Relaxed structures from a DFT study of P on As's site at the coherent twin boundary on (111) in BAs (F-43m); a rotation twin

They can include metastable forms, forms that only their symmetry keeps from distorting, and reference structures, such as a clean host or a free molecule. Many lattices were held, and may come from another functional. Learned potentials proposed many of the starting structures, and made any amorphous part.

A periodic cell with the fault and a point defect at one site (143 As, 144 B and 1 P atoms), relaxed in r2SCAN:
288
Lattice="10.1538 -5.8623 0 0 11.7246 0 0 0 33.2042" pbc="T T T"
As 8.461 -2.932 2.055
As 0.001 0 2.055
As 3.384 0.007 2.072
As 6.768 -0.001 2.055
As 1.699 2.926 2.072
As 5.07 2.926 2.072
As 8.462 2.93 2.055
As -0.001 5.861 2.055
As 3.384 5.86 2.055
As 6.769 5.861 2.055
As 1.692 8.792 2.055
As 5.077 8.792 2.055
B 1.694 -0.979 2.745
B 5.075 -0.979 2.745
B 8.46 -0.977 2.744
B 0 1.955 2.745
B 6.769 1.955 2.745
B 1.691 4.884 2.745
B 5.078 4.883 2.745
B 8.463 4.885 2.744
B 0 7.816 2.745
B 3.385 7.814 2.745
B 6.769 7.815 2.745
B 3.385 1.953 2.826
As 6.769 -3.909 4.815
As 1.704 -0.964 4.814
As 5.065 -0.964 4.814
As 8.459 -0.976 4.816
As 0.017 1.957 4.814
P 3.384 1.954 4.816
As 6.751 1.957 4.814
As 1.697 4.867 4.814
As 5.071 4.867 4.814
As 8.464 4.886 4.816
As 0 7.816 4.815
As 3.384 7.813 4.816
B 8.472 -4.883 5.506
B 10.152 -1.954 5.505
B 6.762 -1.946 5.506
B 1.758 1.015 5.479
B 5.011 1.015 5.479
B 8.45 0.979 5.506
B 3.384 3.832 5.479
B 6.771 3.909 5.505
B 1.696 6.828 5.506
B 5.073 6.828 5.506
B 0.007 9.778 5.506
B 3.384 9.769 5.505
As 8.463 -4.885 7.575
As 3.384 -1.954 7.576
As 6.767 -1.954 7.575
As 1.704 0.983 7.563
As 5.065 0.983 7.563
As 8.459 0.978 7.575
As 0 3.907 7.575
As 3.384 3.894 7.563
As 6.768 3.907 7.575
As 1.692 6.836 7.575
As 5.076 6.836 7.575
As 0.002 9.771 7.575
B 8.461 -2.93 8.266
B 0.007 0.004 8.256
B 3.385 0.001 8.268
B 6.762 0.003 8.256
B 10.152 -0.001 8.266
B 1.693 2.93 8.268
B 5.075 2.93 8.268
B 8.461 2.932 8.266
B 3.384 5.853 8.256
B 6.77 5.861 8.266
B 1.693 8.792 8.267
B 5.075 8.792 8.266
As 5.076 -2.932 10.36
As 8.461 -2.93 10.36
As 0.004 0.002 10.355
As 3.384 0 10.361
As 6.765 0.002 10.355
As 10.153 0 10.36
As 1.692 2.931 10.36
As 5.076 2.931 10.361
As 8.461 2.932 10.36
As 3.385 5.858 10.355
As 6.77 5.862 10.36
As 1.692 8.793 10.361
B 8.463 -4.885 11.054
B 3.384 -1.954 11.057
B 6.768 -1.953 11.054
B 1.693 0.977 11.057
B 5.076 0.977 11.057
B 8.459 0.977 11.054
B 0 3.908 11.057
B 3.384 3.907 11.057
B 6.768 3.908 11.057
B 1.693 6.837 11.054
B 5.076 6.838 11.054
B 0 9.772 11.054
As 8.462 -4.885 13.124
As 3.384 -1.954 13.126
As 6.769 -1.953 13.124
As 1.692 0.977 13.126
As 5.077 0.977 13.126
As 8.46 0.977 13.124
As 0 3.908 13.126
As 3.384 3.908 13.127
As 6.769 3.908 13.126
As 1.693 6.839 13.124
As 5.076 6.839 13.124
As 0 9.771 13.124
B 6.769 -3.908 13.814
B 1.692 -0.977 13.816
B 5.076 -0.977 13.817
B 8.461 -0.977 13.816
B 0 1.954 13.817
B 3.384 1.954 13.817
B 6.769 1.954 13.817
B 1.692 4.885 13.817
B 5.077 4.885 13.817
B 8.461 4.885 13.816
B 0 7.816 13.814
B 3.384 7.816 13.816
As 6.769 -3.908 15.888
As 1.692 -0.977 15.889
As 5.077 -0.977 15.89
As 8.461 -0.977 15.889
As 0 1.954 15.89
As 3.385 1.954 15.89
As 6.769 1.954 15.89
As 1.692 4.886 15.89
As 5.077 4.886 15.89
As 8.462 4.886 15.889
As 0 7.817 15.888
As 3.384 7.816 15.889
B 5.077 -2.931 16.58
B 8.461 -2.931 16.581
B 0 0 16.581
B 3.384 0 16.581
B 6.769 0 16.581
B 1.692 2.931 16.581
B 5.077 2.931 16.581
B 8.461 2.931 16.58
B -0.001 5.863 16.58
B 3.384 5.862 16.581
B 6.769 5.863 16.58
B 1.692 8.794 16.58
As 5.077 -2.931 18.654
As 8.461 -2.931 18.654
As 0 0 18.654
As 3.385 0 18.654
As 6.769 0.001 18.654
As 1.692 2.932 18.654
As 5.077 2.932 18.655
As 8.462 2.932 18.654
As 0 5.863 18.654
As 3.384 5.863 18.654
As 6.769 5.863 18.654
As 1.692 8.794 18.654
B 8.461 -4.885 19.346
B 3.384 -1.954 19.345
B 6.769 -1.954 19.346
B 1.692 0.977 19.346
B 5.077 0.977 19.346
B 8.461 0.978 19.346
B 0 3.909 19.345
B 3.384 3.909 19.346
B 6.769 3.909 19.346
B 1.692 6.84 19.346
B 5.077 6.84 19.345
B 0 9.771 19.346
As 8.461 -4.885 21.419
As 3.385 -1.954 21.419
As 6.769 -1.954 21.419
As 1.692 0.977 21.419
As 5.077 0.977 21.419
As 8.462 0.977 21.419
As 0 3.909 21.419
As 3.385 3.908 21.419
As 6.769 3.909 21.419
As 1.692 6.84 21.419
As 5.077 6.84 21.419
As 0 9.771 21.419
B 6.769 -3.908 22.11
B 1.692 -0.977 22.11
B 5.077 -0.977 22.11
B 8.461 -0.977 22.11
B 0 1.954 22.11
B 3.384 1.954 22.11
B 6.769 1.954 22.11
B 1.692 4.885 22.11
B 5.077 4.885 22.11
B 8.461 4.885 22.11
B 0 7.817 22.11
B 3.384 7.817 22.11
As 6.769 -3.909 24.182
As 1.692 -0.977 24.182
As 5.077 -0.977 24.182
As 8.462 -0.977 24.182
As 0 1.954 24.182
As 3.385 1.954 24.182
As 6.769 1.954 24.182
As 1.692 4.885 24.182
As 5.077 4.885 24.182
As 8.462 4.885 24.182
As 0 7.816 24.182
As 3.385 7.816 24.182
B 5.077 -2.932 24.875
B 8.462 -2.932 24.874
B 0 0 24.875
B 3.384 -0.001 24.874
B 6.769 -0.001 24.875
B 1.692 2.931 24.874
B 5.077 2.931 24.874
B 8.461 2.931 24.875
B 0 5.862 24.874
B 3.384 5.862 24.875
B 6.769 5.862 24.874
B 1.692 8.793 24.874
As 5.077 -2.932 26.969
As 8.462 -2.933 26.969
As 3.385 -0.001 26.969
As 6.769 -0.001 26.97
As 1.692 2.93 26.969
As 5.077 2.93 26.968
As 8.461 2.93 26.969
As 0 5.861 26.969
As 3.385 5.862 26.969
As 6.769 5.861 26.969
As 1.692 8.792 26.969
As 0 11.723 26.969
B 6.769 -3.909 27.665
B 1.693 -0.978 27.665
B 5.077 -0.978 27.665
B 8.462 -0.979 27.666
B 0 1.953 27.665
B 3.385 1.953 27.665
B 6.769 1.953 27.666
B 1.693 4.884 27.665
B 5.077 4.884 27.665
B 8.461 4.884 27.666
B 0 7.815 27.665
B 3.385 7.816 27.666
As 1.693 -0.978 29.735
As 5.077 -0.978 29.735
As 8.463 -0.979 29.736
As 0 1.952 29.735
As 3.385 1.953 29.734
As 6.769 1.952 29.735
As 1.693 4.884 29.735
As 5.076 4.883 29.735
As 8.46 4.883 29.736
As 0 7.815 29.734
As 3.385 7.817 29.736
As 6.769 7.815 29.734
B 3.385 -1.953 30.428
B 6.77 -1.956 30.425
B 1.693 0.976 30.426
B 5.076 0.976 30.426
B 8.462 0.975 30.425
B 0.002 3.905 30.428
B 3.385 3.906 30.426
B 6.767 3.906 30.428
B 1.693 6.838 30.425
B 5.077 6.838 30.425
B 8.462 6.838 30.425
B 0 9.769 30.425
As 3.385 -1.951 32.503
As 6.769 -1.955 32.497
As 1.693 0.977 32.5
As 5.076 0.976 32.5
As 8.462 0.975 32.497
As 0.004 3.905 32.503
As 3.384 3.906 32.499
As 6.765 3.905 32.503
As 1.693 6.839 32.497
As 5.076 6.839 32.497
As 8.461 6.838 32.497
As 0 9.77 32.497
B 5.077 -2.932 33.188
B 8.462 -2.932 33.188
B 0 -0.001 33.187
B 3.385 0.006 33.198
B 6.769 -0.001 33.188
B 1.699 2.926 33.199
B 5.07 2.926 33.198
B 8.461 2.93 33.187
B 0.001 5.861 33.188
B 3.385 5.861 33.188
B 6.769 5.861 33.188
B 1.692 8.793 33.188

A periodic cell with the fault and a point defect at one site (143 As, 144 B and 1 P atoms), relaxed in r2SCAN:
288
Lattice="10.1538 -5.8623 0 0 11.7246 0 0 0 33.2042" pbc="T T T"
As 5.077 -2.931 2.055
As 8.462 -2.931 2.054
As 0 0 2.054
As 3.385 0 2.054
As 6.769 0 2.054
As 1.692 2.931 2.054
As 5.077 2.931 2.054
As 8.462 2.931 2.055
As 0 5.862 2.054
As 3.385 5.862 2.054
As 6.769 5.862 2.054
As 1.692 8.793 2.054
B 6.77 -3.908 2.746
B 1.693 -0.977 2.746
B 5.077 -0.977 2.745
B 8.462 -0.977 2.746
B 0 1.954 2.746
B 3.385 1.954 2.745
B 6.769 1.954 2.746
B 1.693 4.885 2.746
B 5.077 4.885 2.745
B 8.462 4.885 2.746
B 0 7.816 2.746
B 3.385 7.816 2.746
As 6.769 -3.908 4.82
As 1.693 -0.977 4.819
As 5.077 -0.977 4.819
As 8.462 -0.977 4.819
As 0 1.954 4.819
As 3.385 1.954 4.818
As 6.769 1.954 4.819
As 1.693 4.885 4.819
As 5.077 4.885 4.819
As 8.462 4.885 4.819
As 0 7.816 4.82
As 3.385 7.816 4.819
B 8.463 -4.885 5.511
B 3.385 -1.954 5.51
B 6.77 -1.954 5.51
B 1.693 0.977 5.51
B 5.077 0.977 5.51
B 8.461 0.977 5.51
B 0.001 3.908 5.51
B 3.385 3.908 5.51
B 6.769 3.908 5.51
B 1.693 6.839 5.511
B 5.077 6.839 5.51
B 0.001 9.771 5.51
As 8.463 -4.886 7.583
As 3.385 -1.954 7.582
As 6.769 -1.954 7.583
As 1.693 0.977 7.582
As 5.077 0.977 7.582
As 8.461 0.977 7.582
As 0.001 3.908 7.582
As 3.385 3.907 7.582
As 6.769 3.908 7.582
As 1.693 6.838 7.583
As 5.077 6.838 7.582
As 0.001 9.771 7.583
B 5.077 -2.932 8.273
B 8.462 -2.931 8.273
B 0.003 0.001 8.277
B 3.385 0 8.275
B 6.768 0.001 8.277
B 1.693 2.931 8.275
B 5.077 2.931 8.274
B 8.462 2.931 8.273
B 0 5.862 8.273
B 3.385 5.86 8.277
B 6.77 5.862 8.274
B 1.693 8.793 8.273
As 5.077 -2.931 10.367
As 8.462 -2.931 10.367
As 0.004 0.002 10.373
As 3.385 0.001 10.369
As 6.767 0.002 10.373
As 1.694 2.93 10.37
As 5.077 2.93 10.369
As 8.462 2.931 10.367
As 0 5.862 10.367
As 3.385 5.858 10.373
As 6.77 5.862 10.367
As 1.693 8.793 10.367
B 8.462 -4.885 11.063
B 3.385 -1.954 11.063
B 6.769 -1.954 11.063
B 1.699 0.98 11.073
B 5.071 0.98 11.073
B 8.462 0.977 11.063
B 0.001 3.908 11.063
B 3.385 3.9 11.073
B 6.769 3.908 11.063
B 1.693 6.839 11.063
B 5.077 6.839 11.063
B 0.001 9.77 11.063
As 8.461 -4.886 13.131
As 3.385 -1.953 13.132
As 6.77 -1.955 13.131
As 1.699 0.98 13.148
As 5.071 0.98 13.148
As 8.462 0.976 13.131
As 0.002 3.907 13.131
As 3.385 3.901 13.148
As 6.768 3.907 13.131
As 1.693 6.84 13.131
As 5.077 6.84 13.131
As 0 9.77 13.131
B 6.769 -3.909 13.821
B 1.691 -0.977 13.821
B 5.079 -0.977 13.821
B 8.463 -0.978 13.821
B 0 1.952 13.821
B 6.77 1.952 13.821
B 1.694 4.886 13.821
B 5.076 4.886 13.821
B 8.46 4.884 13.82
B 0 7.816 13.82
B 3.385 7.817 13.82
B 3.385 1.954 13.901
As 6.769 -3.909 15.891
As 1.698 -0.961 15.89
As 5.072 -0.961 15.89
As 8.464 -0.979 15.892
As 6.752 1.95 15.89
As 0.017 1.95 15.89
P 3.385 1.954 15.892
As 1.704 4.872 15.89
As 5.065 4.872 15.89
As 8.459 4.883 15.892
As 0 7.816 15.891
As 3.385 7.819 15.892
B 5.074 -2.921 16.582
B 8.472 -2.934 16.582
B 6.771 -0.001 16.581
B 3.385 0.075 16.555
B 1.758 2.893 16.555
B 5.011 2.893 16.555
B 8.451 2.928 16.582
B 0.007 5.854 16.582
B 3.385 5.864 16.581
B 6.762 5.853 16.582
B 10.152 5.861 16.58
B 1.696 8.804 16.582
As 3.385 0.014 18.641
As 1.704 2.924 18.641
As 5.065 2.924 18.641
As 5.077 -2.929 18.652
As 8.463 -2.933 18.652
As 0 0 18.653
As 6.769 0 18.653
As 8.46 2.93 18.652
As 0.002 5.861 18.652
As 3.385 5.861 18.653
As 6.767 5.861 18.652
As 1.692 8.795 18.652
B 6.77 -1.954 19.343
B 3.384 -1.947 19.333
B 1.693 0.977 19.345
B 5.076 0.977 19.345
B 8.461 0.975 19.343
B 0.006 3.904 19.333
B 3.384 3.907 19.345
B 6.762 3.904 19.334
B 10.152 3.908 19.343
B 1.693 6.84 19.343
B 5.076 6.84 19.343
B 8.461 6.838 19.343
As 8.461 -4.886 21.415
As 6.77 -1.955 21.415
As 3.385 -1.95 21.41
As 1.693 0.977 21.417
As 5.077 0.977 21.417
As 8.462 0.976 21.415
As 0.004 3.906 21.411
As 3.385 3.908 21.416
As 6.765 3.905 21.411
As 1.692 6.84 21.415
As 5.077 6.84 21.415
As -0.001 9.77 21.415
B 6.769 -3.909 22.106
B 1.692 -0.977 22.106
B 5.077 -0.977 22.106
B 8.463 -0.979 22.103
B 0 1.953 22.106
B 3.384 1.954 22.108
B 6.769 1.953 22.106
B 1.693 4.885 22.106
B 5.076 4.885 22.106
B 8.459 4.883 22.103
B 0 7.816 22.106
B 3.384 7.819 22.103
As 6.77 -3.909 24.178
As 1.693 -0.978 24.178
As 5.077 -0.978 24.178
As 8.463 -0.978 24.176
As 0 1.954 24.178
As 3.385 1.954 24.179
As 6.77 1.954 24.178
As 1.692 4.885 24.178
As 5.077 4.885 24.178
As 8.461 4.884 24.176
As 0 7.816 24.178
As 3.385 7.817 24.176
B 5.077 -2.932 24.87
B 8.462 -2.932 24.87
B 0 -0.001 24.869
B 3.385 -0.001 24.87
B 6.77 -0.001 24.869
B 1.692 2.931 24.87
B 5.077 2.931 24.87
B 8.462 2.931 24.87
B 0 5.862 24.87
B 3.385 5.862 24.869
B 6.769 5.862 24.87
B 1.692 8.793 24.87
As 5.077 -2.932 26.964
As 8.462 -2.932 26.964
As 0 -0.001 26.964
As 3.385 -0.001 26.964
As 6.77 -0.001 26.964
As 1.693 2.931 26.964
As 5.077 2.931 26.965
As 8.462 2.931 26.964
As 0 5.862 26.964
As 3.385 5.862 26.964
As 6.77 5.862 26.964
As 1.693 8.793 26.964
B 6.77 -3.909 27.66
B 1.693 -0.977 27.66
B 5.078 -0.977 27.66
B 8.462 -0.977 27.661
B 0 1.954 27.66
B 3.385 1.954 27.661
B 6.77 1.954 27.66
B 1.693 4.885 27.66
B 5.077 4.885 27.66
B 8.462 4.885 27.66
B 0.001 7.816 27.66
B 3.385 7.816 27.66
As 6.77 -3.909 29.73
As 1.692 -0.977 29.73
As 5.077 -0.977 29.73
As 8.462 -0.977 29.73
As 0 1.954 29.73
As 3.385 1.954 29.73
As 6.769 1.953 29.73
As 1.693 4.885 29.73
As 5.077 4.885 29.73
As 8.462 4.885 29.73
As 0 7.816 29.73
As 3.385 7.816 29.73
B 8.462 -4.886 30.421
B 3.385 -1.954 30.421
B 6.77 -1.954 30.421
B 1.693 0.977 30.421
B 5.077 0.977 30.421
B 8.462 0.977 30.421
B 0.001 3.908 30.421
B 3.385 3.908 30.421
B 6.77 3.908 30.421
B 1.693 6.839 30.421
B 5.077 6.839 30.421
B 0 9.77 30.421
As 8.462 -4.886 32.494
As 3.385 -1.954 32.494
As 6.769 -1.954 32.494
As 1.692 0.977 32.494
As 5.077 0.977 32.494
As 8.462 0.977 32.494
As 0 3.908 32.494
As 3.385 3.908 32.494
As 6.769 3.908 32.494
As 1.692 6.839 32.494
As 5.077 6.839 32.494
As 0 9.77 32.494
B 5.077 -2.931 33.185
B 8.462 -2.931 33.185
B 0 0 33.185
B 3.385 0 33.185
B 6.769 0 33.185
B 1.693 2.931 33.185
B 5.077 2.931 33.185
B 8.462 2.931 33.185
B 0 5.862 33.185
B 3.385 5.862 33.185
B 6.769 5.862 33.185
B 1.692 8.793 33.185

A periodic cell with the fault and a point defect at one site (143 As, 144 B and 1 P atoms), relaxed in r2SCAN:
288
Lattice="10.1538 -5.8623 0 0 11.7246 0 0 0 33.2042" pbc="T T T"
B 0 0.001 0.063
As 5.074 -2.93 2.053
As 8.467 -2.948 2.051
P 0 0 2.053
As 3.367 0.004 2.051
As 6.769 0 2.052
As 1.686 2.914 2.051
As 5.079 2.933 2.053
As 8.473 2.944 2.051
As 0 5.86 2.053
As 3.384 5.862 2.052
As 6.786 5.866 2.051
As 1.681 8.807 2.051
B 6.768 -3.907 2.742
B 5.066 -0.975 2.743
B 8.465 -0.988 2.743
B 1.627 -0.939 2.717
B 0 1.878 2.717
B 3.386 1.955 2.742
B 6.777 1.963 2.743
B 1.689 4.875 2.743
B 5.088 4.888 2.743
B 8.527 4.924 2.717
B 0 7.815 2.742
B 3.377 7.825 2.743
As 6.77 -3.909 4.814
As 1.68 -0.97 4.802
As 5.075 -0.976 4.814
As 8.462 -0.98 4.813
As 0 1.94 4.802
As 3.384 1.954 4.815
As 6.771 1.955 4.814
As 1.692 4.883 4.814
As 5.079 4.886 4.814
As 8.474 4.892 4.802
As 0 7.817 4.814
As 3.383 7.817 4.813
B 8.463 -4.886 5.506
B 3.378 -1.95 5.494
B 6.768 -1.954 5.504
B 1.691 0.976 5.506
B 5.077 0.978 5.504
B 8.463 0.976 5.504
B 0 3.9 5.494
B 3.386 3.908 5.504
B 6.776 3.912 5.494
B 1.692 6.838 5.504
B 5.077 6.841 5.504
B 0 9.772 5.506
As 8.462 -4.886 7.576
As 3.381 -1.952 7.57
As 6.769 -1.954 7.575
As 1.692 0.977 7.576
As 5.078 0.977 7.575
As 8.462 0.976 7.575
As 0 3.903 7.57
As 3.386 3.908 7.575
As 6.774 3.91 7.57
As 1.692 6.838 7.575
As 5.077 6.84 7.575
As 0 9.771 7.576
B 5.075 -2.93 8.264
B 8.462 -2.932 8.267
B 0.001 0 8.269
B 3.385 0.001 8.267
B 6.77 0 8.267
B 1.693 2.931 8.267
B 5.08 2.932 8.264
B 8.463 2.931 8.267
B 0 5.859 8.264
B 3.385 5.862 8.267
B 6.77 5.863 8.267
B 1.692 8.793 8.267
As 5.076 -2.931 10.36
As 8.462 -2.931 10.361
As 0.001 0 10.362
As 3.385 0 10.361
As 6.77 0 10.361
As 1.693 2.931 10.361
As 5.079 2.932 10.36
As 8.462 2.931 10.361
As 0.001 5.861 10.359
As 3.385 5.862 10.361
As 6.77 5.863 10.361
As 1.693 8.793 10.361
B 8.462 -4.885 11.057
B 3.385 -1.954 11.057
B 6.769 -1.954 11.056
B 1.693 0.977 11.058
B 5.077 0.977 11.057
B 8.462 0.976 11.056
B 0 3.908 11.058
B 3.386 3.908 11.056
B 6.77 3.909 11.057
B 1.692 6.839 11.056
B 5.077 6.84 11.057
B 0.001 9.77 11.057
As 8.462 -4.885 13.127
As 3.385 -1.954 13.127
As 6.77 -1.954 13.126
As 1.693 0.977 13.127
As 5.078 0.977 13.126
As 8.463 0.977 13.126
As 0.001 3.908 13.127
As 3.386 3.908 13.126
As 6.77 3.908 13.127
As 1.693 6.839 13.126
As 5.078 6.84 13.127
As 0.001 9.771 13.127
B 6.77 -3.908 13.818
B 1.693 -0.977 13.818
B 5.078 -0.977 13.817
B 8.462 -0.977 13.818
B 0.001 1.954 13.818
B 3.386 1.954 13.818
B 6.77 1.954 13.817
B 1.693 4.885 13.818
B 5.077 4.885 13.817
B 8.462 4.885 13.818
B 0.001 7.816 13.818
B 3.385 7.816 13.817
As 6.77 -3.908 15.891
As 1.693 -0.977 15.891
As 5.078 -0.977 15.891
As 8.462 -0.977 15.891
As 0.001 1.954 15.891
As 3.385 1.954 15.891
As 6.77 1.954 15.89
As 1.693 4.885 15.891
As 5.077 4.885 15.891
As 8.462 4.885 15.891
As 0.001 7.816 15.891
As 3.385 7.817 15.89
B 5.077 -2.931 16.582
B 8.462 -2.931 16.582
B 0 0 16.582
B 3.385 0 16.582
B 6.77 0 16.582
B 1.693 2.931 16.582
B 5.078 2.931 16.582
B 8.462 2.931 16.582
B 0 5.862 16.582
B 3.385 5.862 16.582
B 6.769 5.862 16.582
B 1.693 8.793 16.582
As 5.077 -2.931 18.655
As 8.462 -2.931 18.656
As 0 0 18.655
As 3.385 0 18.655
As 6.77 0 18.655
As 1.693 2.931 18.655
As 5.077 2.931 18.655
As 8.462 2.931 18.655
As 0 5.862 18.655
As 3.385 5.862 18.655
As 6.77 5.862 18.655
As 1.693 8.794 18.655
B 8.462 -4.885 19.347
B 3.385 -1.954 19.347
B 6.769 -1.954 19.347
B 1.692 0.977 19.347
B 5.077 0.977 19.347
B 8.462 0.977 19.347
B 0 3.908 19.347
B 3.385 3.908 19.347
B 6.769 3.908 19.347
B 1.693 6.839 19.347
B 5.077 6.839 19.347
B 0 9.77 19.347
As 8.462 -4.885 21.42
As 3.385 -1.954 21.42
As 6.77 -1.954 21.42
As 1.693 0.977 21.42
As 5.077 0.977 21.42
As 8.462 0.977 21.42
As 0 3.908 21.42
As 3.385 3.908 21.42
As 6.769 3.908 21.42
As 1.693 6.839 21.42
As 5.077 6.839 21.42
As 0 9.771 21.42
B 6.769 -3.908 22.111
B 1.693 -0.977 22.111
B 5.077 -0.977 22.111
B 8.462 -0.977 22.111
B 0 1.954 22.111
B 3.385 1.954 22.111
B 6.769 1.954 22.111
B 1.692 4.885 22.111
B 5.077 4.885 22.111
B 8.462 4.885 22.111
B 0 7.816 22.111
B 3.385 7.817 22.111
As 6.77 -3.908 24.183
As 1.693 -0.976 24.183
As 5.077 -0.977 24.183
As 8.462 -0.976 24.183
As 0.001 1.955 24.183
As 3.385 1.954 24.183
As 6.77 1.955 24.184
As 1.693 4.886 24.183
As 5.078 4.886 24.183
As 8.462 4.886 24.183
As 0.001 7.817 24.183
As 3.385 7.817 24.183
B 5.078 -2.931 24.876
B 8.462 -2.931 24.875
B 0 0 24.875
B 3.385 0 24.876
B 6.77 0 24.875
B 1.693 2.932 24.875
B 5.077 2.931 24.876
B 8.462 2.932 24.876
B 0 5.864 24.876
B 3.385 5.863 24.875
B 6.77 5.863 24.876
B 1.693 8.794 24.875
As 5.079 -2.931 26.971
As 8.463 -2.931 26.97
As 0 0.001 26.969
As 3.385 0.001 26.97
As 6.77 0.001 26.969
As 1.692 2.932 26.97
As 5.076 2.931 26.971
As 8.462 2.933 26.97
As 0.001 5.865 26.971
As 3.385 5.863 26.969
As 6.77 5.863 26.97
As 1.693 8.795 26.97
B 6.772 -3.908 27.669
B 1.692 -0.976 27.667
B 5.078 -0.976 27.665
B 8.462 -0.976 27.665
B 0.001 1.954 27.667
B 3.383 1.954 27.669
B 6.77 1.955 27.665
B 1.693 4.886 27.665
B 5.078 4.886 27.665
B 8.463 4.887 27.667
B 0.001 7.82 27.669
B 3.386 7.818 27.665
As 6.773 -3.909 29.741
As 1.692 -0.975 29.737
As 5.077 -0.976 29.734
As 8.462 -0.976 29.734
As 0 1.954 29.737
As 3.381 1.953 29.741
As 6.769 1.955 29.734
As 1.692 4.886 29.734
As 5.077 4.886 29.734
As 8.463 4.887 29.737
As 0 7.822 29.74
As 3.385 7.818 29.734
B 8.468 -4.888 30.435
B 3.385 -1.953 30.425
B 6.77 -1.953 30.425
B 1.686 0.974 30.435
B 5.077 0.978 30.425
B 8.462 0.978 30.425
B 0 3.909 30.425
B 3.385 3.909 30.425
B 6.77 3.909 30.425
B 1.693 6.841 30.425
B 5.077 6.84 30.425
B 0 9.779 30.435
As 8.468 -4.889 32.513
As 3.383 -1.953 32.496
As 6.769 -1.954 32.496
As 1.685 0.974 32.513
As 5.077 0.978 32.496
As 8.461 0.977 32.496
As 0 3.907 32.496
As 3.385 3.909 32.496
As 6.771 3.909 32.496
As 1.692 6.839 32.496
As 5.077 6.84 32.496
As 0 9.779 32.513
B 5.076 -2.93 33.186
B 8.46 -2.931 33.186
B 3.384 0.002 33.187
B 6.769 0.001 33.186
B 1.694 2.931 33.187
B 5.078 2.932 33.186
B 8.463 2.931 33.187
B 0 5.862 33.186
B 3.385 5.863 33.186
B 6.77 5.865 33.186
B 1.691 8.793 33.186
